Relaxed structures: P-421c Pd4S(100) on Fm-3m CoSi2(110)

2 cells of Pd4S(100) on 3 of CoSi2(110), with [010] along [001]; the film is strained by +3.4% and +0.5% in the plane and −1.8% along its normal. The learned potential PET-MAD placed the film on the substrate, for up to three pairs of terminations. DFT then relaxed up to 6 Å on each side of the interface, with the rest of the substrate held and the rest of the film rigid, and the same atoms of each slab alone.

The interface (21 Co, 40 Pd, 10 S and 42 Si atoms), relaxed in r2SCAN+rVV10:
113
Lattice="0 5.3079 0 -11.2598 0 0 0 0 38.4" pbc="T T F"
Co -7.511 0.003 6.977
Co -3.758 0.003 6.977
Co -0.004 0.003 6.977
Si -9.386 1.279 7.046
Si -5.633 1.279 7.046
Si -1.879 1.279 7.046
Si -9.386 4.032 7.041
Si -5.633 4.032 7.041
Si -1.88 4.032 7.041
Si -7.506 1.322 8.82
Si -3.753 1.322 8.82
Si 0 1.322 8.82
Co -9.384 2.656 8.847
Co -5.631 2.656 8.847
Co -1.877 2.656 8.847
Si -7.507 3.993 8.82
Si -3.753 3.993 8.82
Si 0 3.993 8.82
Co -7.508 0.001 10.688
Co -3.755 0.001 10.688
Co -0.002 0.001 10.688
Si -9.384 1.327 10.721
Si -5.63 1.327 10.721
Si -1.877 1.327 10.721
Si -9.383 3.986 10.722
Si -5.63 3.986 10.722
Si -1.877 3.986 10.722
Si -7.506 1.327 12.571
Si -3.753 1.327 12.571
Si 0 1.327 12.571
Co -9.383 2.654 12.571
Co -5.63 2.654 12.571
Co -1.877 2.654 12.571
Si -7.506 3.981 12.571
Si -3.753 3.981 12.571
Si 0 3.981 12.571
Co -11.248 0.001 14.447
Co -3.751 0.014 14.447
Si -5.636 1.322 14.444
Si -1.869 1.335 14.444
Si -5.623 3.986 14.442
Si -1.877 4.003 14.416
Co -7.512 5.301 14.447
Si -9.377 1.334 14.468
Si -9.382 3.962 14.466
Si -7.505 1.328 16.321
Si -3.731 1.324 16.334
Si -0.005 1.336 16.311
Co -5.605 2.651 16.319
Co -1.875 2.7 16.293
Si -11.257 4.041 16.325
Si -7.506 3.98 16.307
Si -3.741 4.023 16.318
Co -9.389 2.633 16.396
Si -5.616 1.281 18.145
Si -9.478 4.099 18.079
Si -5.609 4.077 18.058
Si -1.801 4.058 18.094
Co -7.517 5.303 18.145
Si -1.89 1.508 18.163
Co -3.697 0.012 18.267
Co -0.015 0.144 18.263
Si -9.335 1.535 18.577
Pd -0.112 2.724 19.633
Pd -2.983 2.921 19.842
Pd -5.724 2.762 19.941
Pd -8.475 3.466 20.054
Pd -1.925 0.26 20.179
Pd -7.663 0.904 20.41
Pd -4.754 0.149 20.528
Pd -10.29 0.228 20.609
S -0.706 4.14 21.644
S -6.612 4.367 21.618
Pd -10.109 2.75 22.186
Pd -4.474 2.909 22.303
Pd -1.728 2.282 22.515
Pd -7.301 2.424 22.715
Pd -2.706 4.985 22.802
Pd -8.464 5.074 22.881
Pd -5.485 0.253 23.213
Pd -11.187 0.196 23.27
S -9.225 1.649 24.037
S -3.559 1.59 23.965
Pd -11.135 3.006 24.819
Pd -5.479 3.024 24.878
Pd -8.35 3.496 25.181
Pd -2.72 3.496 25.181
Pd -7.304 0.847 25.346
Pd -1.674 0.847 25.346
Pd -10.125 0.417 25.755
Pd -4.495 0.417 25.755
S -6.495 4.317 26.408
S -0.866 4.317 26.408
Pd -9.752 2.625 27.33
Pd -4.122 2.625 27.33
Pd -6.839 2.376 27.659
Pd -1.209 2.376 27.659
Pd -8.3 5.126 27.848
Pd -2.671 5.126 27.848
Pd -11.085 5.047 28.244
Pd -5.455 5.047 28.244
S -8.651 1.802 29.147
S -3.022 1.802 29.147
Pd -10.503 2.911 30.052
Pd -4.873 2.911 30.052
Pd -7.652 3.612 30.174
Pd -2.022 3.612 30.174
Pd -6.845 0.949 30.345
Pd -1.216 0.949 30.345
Pd -9.704 0.241 30.46
Pd -4.074 0.241 30.46
S -5.884 4.457 31.46
S -0.254 4.457 31.46

The strained slab of P-421c Pd4S(100) alone (40 Pd and 10 S atoms), relaxed in r2SCAN+rVV10:
50
Lattice="0 5.3079 0 -11.2598 0 0 0 0 25.6" pbc="T T F"
Pd -5.96 2.552 7.054
Pd -0.332 2.553 7.056
Pd -8.971 3.362 7.441
Pd -3.34 3.363 7.44
Pd -10.773 0.046 7.609
Pd -5.144 0.044 7.61
Pd -8.135 0.787 7.747
Pd -2.508 0.789 7.745
S -6.999 4.189 8.094
S -1.369 4.193 8.094
Pd -10.38 2.173 9.371
Pd -4.75 2.174 9.37
Pd -7.471 2.48 9.784
Pd -1.841 2.48 9.783
Pd -9.289 4.855 10.034
Pd -3.658 4.856 10.033
Pd -6.423 5.111 10.109
Pd -0.793 5.112 10.109
S -9.178 1.604 11.151
S -3.548 1.605 11.15
Pd -11.111 3.043 11.907
Pd -5.481 3.043 11.907
Pd -8.358 3.511 12.255
Pd -2.728 3.511 12.255
Pd -7.312 0.862 12.42
Pd -1.682 0.862 12.42
Pd -10.133 0.432 12.829
Pd -4.503 0.432 12.829
S -6.504 4.332 13.482
S -0.874 4.332 13.482
Pd -9.76 2.64 14.404
Pd -4.13 2.64 14.404
Pd -6.847 2.391 14.733
Pd -1.217 2.391 14.733
Pd -8.309 5.141 14.922
Pd -2.679 5.141 14.922
Pd -11.093 5.062 15.318
Pd -5.463 5.062 15.318
S -8.66 1.817 16.221
S -3.03 1.817 16.221
Pd -10.512 2.926 17.127
Pd -4.882 2.926 17.127
Pd -7.66 3.627 17.249
Pd -2.03 3.627 17.249
Pd -6.854 0.964 17.42
Pd -1.224 0.964 17.42
Pd -9.712 0.256 17.534
Pd -4.082 0.256 17.534
S -5.893 4.472 18.534
S -0.263 4.472 18.534

The interface (21 Co, 40 Pd, 10 S and 42 Si atoms), relaxed in r2SCAN+rVV10:
113
Lattice="0 5.3079 0 -11.2598 0 0 0 0 38.4" pbc="T T F"
Co -7.511 0.003 7.255
Co -3.758 0.003 7.255
Co -0.004 0.003 7.255
Si -9.386 1.279 7.324
Si -5.633 1.279 7.324
Si -1.879 1.279 7.324
Si -9.386 4.032 7.319
Si -5.633 4.032 7.319
Si -1.88 4.032 7.319
Si -7.506 1.322 9.098
Si -3.753 1.322 9.098
Si 0 1.322 9.098
Co -9.384 2.656 9.125
Co -5.631 2.656 9.125
Co -1.877 2.656 9.125
Si -7.507 3.993 9.098
Si -3.753 3.993 9.098
Si 0 3.993 9.098
Co -7.508 0.001 10.966
Co -3.755 0.001 10.966
Co -0.002 0.001 10.966
Si -9.384 1.327 10.999
Si -5.63 1.327 10.999
Si -1.877 1.327 10.999
Si -9.383 3.986 11
Si -5.63 3.986 11
Si -1.877 3.986 11
Si -7.506 1.327 12.85
Si -3.753 1.327 12.85
Si 0 1.327 12.85
Co -9.383 2.654 12.85
Co -5.63 2.654 12.85
Co -1.877 2.654 12.85
Si -7.506 3.981 12.85
Si -3.753 3.981 12.85
Si 0 3.981 12.85
Co -7.499 0.003 14.741
Si -9.376 1.322 14.703
Si -5.624 1.341 14.733
Si -1.883 1.332 14.715
Si -9.377 3.981 14.721
Si -5.623 3.987 14.724
Si -1.88 3.983 14.719
Co -0.001 5.303 14.71
Co -3.754 0.008 14.751
Si -0.015 1.299 16.528
Si -7.491 1.323 16.594
Si -3.738 1.328 16.62
Co -9.36 2.637 16.598
Co -5.603 2.684 16.626
Co -1.885 2.659 16.606
Si -7.5 4.005 16.62
Si -3.723 4.029 16.649
Si -0.001 3.989 16.579
Si -9.477 1.228 18.276
Si -5.679 1.335 18.388
Si -1.676 1.424 18.398
Si -9.411 3.961 18.414
Si -5.611 4.097 18.396
Si -1.867 3.942 18.485
Co -11.258 5.246 18.516
Co -7.506 0.017 18.563
Co -3.682 0.092 18.601
Pd -11.032 2.555 19.774
S -3.989 1.484 20.227
Pd -5.924 2.771 20.316
S -8.633 1.27 20.371
Pd -1.734 0.288 20.454
Pd -8.477 3.549 20.568
Pd -2.325 2.963 20.727
Pd -10.397 0.035 21.195
Pd -6.809 0.278 21.196
Pd -4.266 4.84 21.317
S -0.615 3.838 22.192
S -6.228 3.765 22.571
Pd -4.304 2.419 22.834
Pd -10.002 2.474 22.792
Pd -1.506 1.926 23.284
Pd -7.217 1.904 23.415
Pd -2.462 4.619 23.442
Pd -8.207 4.591 23.521
Pd -10.932 5.111 23.911
Pd -5.215 5.227 23.928
S -9.106 1.217 24.65
S -3.302 1.192 24.681
Pd -10.916 2.633 25.454
Pd -5.286 2.633 25.454
Pd -8.101 3.063 25.865
Pd -2.471 3.063 25.865
Pd -7.055 0.414 26.03
Pd -1.425 0.414 26.03
Pd -9.876 5.292 26.439
Pd -4.246 5.292 26.439
S -6.251 3.825 27.111
S -0.621 3.825 27.111
Pd -6.103 1.772 28.223
Pd -0.473 1.772 28.223
Pd -8.977 2.051 28.177
Pd -3.347 2.051 28.177
Pd -7.924 4.724 28.522
Pd -2.294 4.724 28.522
Pd -10.669 4.357 28.912
Pd -5.039 4.357 28.912
S -8.391 1.113 30.185
S -2.761 1.113 30.185
Pd -7.231 3.014 30.543
Pd -1.601 3.014 30.543
Pd -10.261 2.254 30.694
Pd -4.631 2.254 30.694
Pd -6.428 0.254 30.881
Pd -0.798 0.254 30.881
Pd -9.445 4.754 31.201
Pd -3.815 4.754 31.201

The strained slab of P-421c Pd4S(100) alone (40 Pd and 10 S atoms), relaxed in r2SCAN+rVV10:
50
Lattice="0 5.3079 0 -11.2598 0 0 0 0 25.6" pbc="T T F"
S -9.487 1.378 7.075
S -3.857 1.378 7.077
Pd -5.698 2.479 8.033
Pd -0.067 2.479 8.033
Pd -8.536 3.179 8.184
Pd -2.906 3.18 8.182
Pd -7.707 0.562 8.365
Pd -2.076 0.562 8.364
Pd -10.435 5.204 8.601
Pd -4.803 5.204 8.603
S -1.061 4.049 9.35
S -6.691 4.05 9.35
Pd -9.934 2.122 10.312
Pd -4.304 2.124 10.312
Pd -7.088 2.011 10.684
Pd -1.458 2.011 10.683
Pd -8.493 4.594 10.851
Pd -2.862 4.595 10.85
Pd -11.231 4.888 11.216
Pd -5.601 4.888 11.217
S -8.946 1.226 12.098
S -3.317 1.226 12.098
Pd -10.927 2.643 12.781
Pd -5.297 2.643 12.781
Pd -8.112 3.072 13.192
Pd -2.482 3.072 13.192
Pd -7.065 0.423 13.356
Pd -1.435 0.423 13.356
Pd -9.887 5.301 13.765
Pd -4.257 5.301 13.765
S -6.261 3.834 14.438
S -0.631 3.834 14.438
Pd -6.114 1.781 15.549
Pd -0.484 1.781 15.549
Pd -8.987 2.06 15.504
Pd -3.357 2.06 15.504
Pd -7.934 4.733 15.849
Pd -2.304 4.733 15.849
Pd -10.679 4.367 16.239
Pd -5.049 4.367 16.239
S -8.402 1.122 17.512
S -2.772 1.122 17.512
Pd -7.241 3.024 17.869
Pd -1.611 3.024 17.869
Pd -10.271 2.263 18.021
Pd -4.642 2.263 18.021
Pd -6.438 0.263 18.207
Pd -0.808 0.263 18.207
Pd -9.456 4.763 18.528
Pd -3.826 4.763 18.528
